Relaxed point defects in CuLiZnTe2 (P-4m2)

Each is one defect in a periodic cell, named by the atoms that it adds and removes. Nearby atoms may have rearranged, and its site needn't be the most stable one. Unless it was free, the lattice is the bulk crystal's, which may come from another functional.

One interstitial H atom (Cu10HLi10Te20Zn10, charge +1), loosely relaxed in r2SCAN:
51
Lattice="-4.3331 -8.6663 0 -8.6663 4.3331 0 -4.3331 0 -12.4919" pbc="T T T"
Te -8.662 -4.326 -12.468
Te -12.986 0.016 -12.472
Te -8.668 -0.018 -12.469
Te -12.99 4.325 -12.463
Cu -9.021 -6.495 -11.05
Li -15.136 -4.35 -10.958
Li -10.853 -4.289 -10.958
Li -6.477 -4.309 -10.961
Li -10.826 0.01 -10.953
Li -6.519 -0.037 -10.959
Cu -12.943 -2.161 -10.937
Cu -8.704 2.17 -10.868
Cu -8.693 -2.164 -10.819
Cu -13.01 2.174 -10.805
H -8.013 -6.504 -9.688
Te -10.899 -6.501 -9.3
Te -10.873 -2.155 -9.296
Te -6.515 -2.172 -9.302
Te -10.832 2.165 -9.305
Te -14.936 -2.173 -9.144
Zn -10.817 -4.316 -7.726
Zn -10.814 0.016 -7.714
Zn -6.485 -0.016 -7.721
Zn -15.125 -4.454 -7.624
Zn -6.458 -4.214 -7.62
Te -12.953 -4.355 -6.181
Te -8.657 -4.348 -6.22
Te -12.957 0.01 -6.178
Te -8.646 -0.006 -6.221
Te -4.322 0.002 -6.213
Zn -8.656 -6.503 -4.697
Zn -12.988 -2.172 -4.691
Zn -8.661 -2.171 -4.722
Zn -4.318 -2.151 -4.685
Zn -8.652 2.139 -4.686
Te -6.488 -6.518 -3.139
Te -10.813 -2.175 -3.141
Te -6.498 -2.179 -3.149
Te -10.821 2.157 -3.127
Te -6.484 2.153 -3.132
Cu -6.496 -4.341 -1.656
Cu -10.819 -4.333 -1.644
Cu -10.809 -0.011 -1.632
Cu -6.48 -0.014 -1.636
Cu -2.174 -0.008 -1.624
Li -8.657 -6.518 -1.503
Li -4.32 -6.498 -1.524
Li -4.348 -2.16 -1.523
Li -8.66 -2.146 -1.505
Li -8.66 2.176 -1.518
Te -8.66 -4.34 -0.002

One interstitial H atom (Cu10HLi10Te20Zn10, charge -1), loosely relaxed in r2SCAN:
51
Lattice="-4.3331 -8.6663 0 -8.6663 4.3331 0 -4.3331 0 -12.4919" pbc="T T T"
Cu -8.746 -6.489 -10.954
Li -15.194 -4.452 -10.995
Li -10.847 -4.334 -11.039
Li -6.518 -4.228 -10.992
Cu -12.959 -2.174 -10.969
Li -6.53 -0.114 -10.969
Li -10.85 0.11 -10.971
Cu -8.636 -2.144 -10.859
Cu -8.741 2.145 -10.856
Cu -13.021 2.177 -10.794
Te -15.18 -2.177 -9.567
Te -10.859 -6.504 -9.401
Te -10.846 -2.171 -9.409
Te -6.523 -2.207 -9.307
Te -10.85 2.192 -9.31
Zn -10.859 -4.333 -7.87
Zn -10.82 0.029 -7.874
Zn -6.547 -0.034 -7.871
Zn -6.522 -7.857 -7.275
Zn -6.504 -5.082 -7.312
H -6.513 -6.481 -6.37
Te -12.927 -4.35 -6.251
Te -8.776 -4.301 -6.265
Te -12.907 0.001 -6.261
Te -8.681 0 -6.306
Te -4.452 0.004 -6.26
Zn -8.767 -6.483 -4.757
Zn -4.342 -2.166 -4.781
Zn -8.686 -2.135 -4.773
Zn -8.684 2.144 -4.776
Zn -12.925 -2.165 -4.747
Te -6.512 -6.512 -3.227
Te -6.513 -2.187 -3.211
Te -10.848 2.169 -3.204
Te -10.8 -2.176 -3.136
Te -6.557 2.151 -3.148
Cu -6.523 -4.359 -1.692
Cu -10.832 0.011 -1.665
Cu -6.526 -0.02 -1.668
Cu -2.192 0.012 -1.68
Li -8.659 -6.525 -1.579
Li -4.365 -6.499 -1.557
Cu -10.873 -4.345 -1.644
Li -4.358 -2.15 -1.569
Li -8.635 -2.173 -1.511
Li -8.714 2.177 -1.53
Te -8.681 -4.373 -0.053
Te -4.346 -4.318 -0.063
Te -8.674 0.006 -0.038
Te -4.354 -0.008 -0.046
Te -0.037 -0.004 -0.037

One interstitial H atom (Cu10HLi10Te20Zn10, atomic moments summing to 0.7 μB), loosely relaxed in r2SCAN:
51
Lattice="-4.3331 -8.6663 0 -8.6663 4.3331 0 -4.3331 0 -12.4919" pbc="T T T"
Te -8.698 -0.007 -12.466
Te -13.106 -4.314 -12.41
Te -13.103 -0.02 -12.387
Cu -8.976 -6.497 -11.127
Li -10.887 -4.295 -10.968
Li -6.528 -0.049 -10.955
Cu -8.559 -2.194 -10.877
Li -10.878 0.034 -10.95
Li -6.757 -4.853 -10.803
Li -15.402 -3.82 -10.802
Cu -12.794 -2.165 -10.847
Cu -12.961 2.188 -10.843
Cu -8.671 2.17 -10.847
H -7.649 -6.51 -10.315
Te -10.863 -6.51 -9.328
Te -6.432 -2.23 -9.344
Te -10.629 -2.147 -9.3
Te -10.819 2.225 -9.338
Te -14.482 -2.177 -8.853
Zn -6.51 -0.07 -7.785
Zn -10.828 0.075 -7.754
Zn -10.83 -4.319 -7.747
Zn -15.125 -4.418 -7.618
Zn -6.44 -4.256 -7.624
Te -8.662 -4.349 -6.226
Te -8.654 0.001 -6.237
Te -4.349 -0.009 -6.233
Te -12.932 -4.402 -6.115
Te -4.26 -4.263 -6.125
Zn -8.682 -6.52 -4.716
Zn -12.996 -2.163 -4.7
Zn -8.691 -2.163 -4.743
Zn -4.326 -2.12 -4.654
Zn -8.616 2.111 -4.651
Te -6.526 -6.496 -3.149
Te -10.826 -2.174 -3.137
Te -6.547 -2.159 -3.144
Te -6.476 2.129 -3.084
Te -10.821 2.165 -3.124
Cu -10.86 -4.33 -1.64
Cu -6.62 -4.309 -1.631
Li -4.366 -2.11 -1.557
Cu -10.869 -0.011 -1.633
Cu -6.576 -0.033 -1.561
Cu -2.21 0.006 -1.64
Li -4.347 -6.506 -1.535
Li -8.672 -2.154 -1.463
Li -8.666 2.073 -1.493
Li -8.64 -6.469 -1.444
Te -4.415 -4.289 -0.066
Te -0.056 -0.051 -0.052
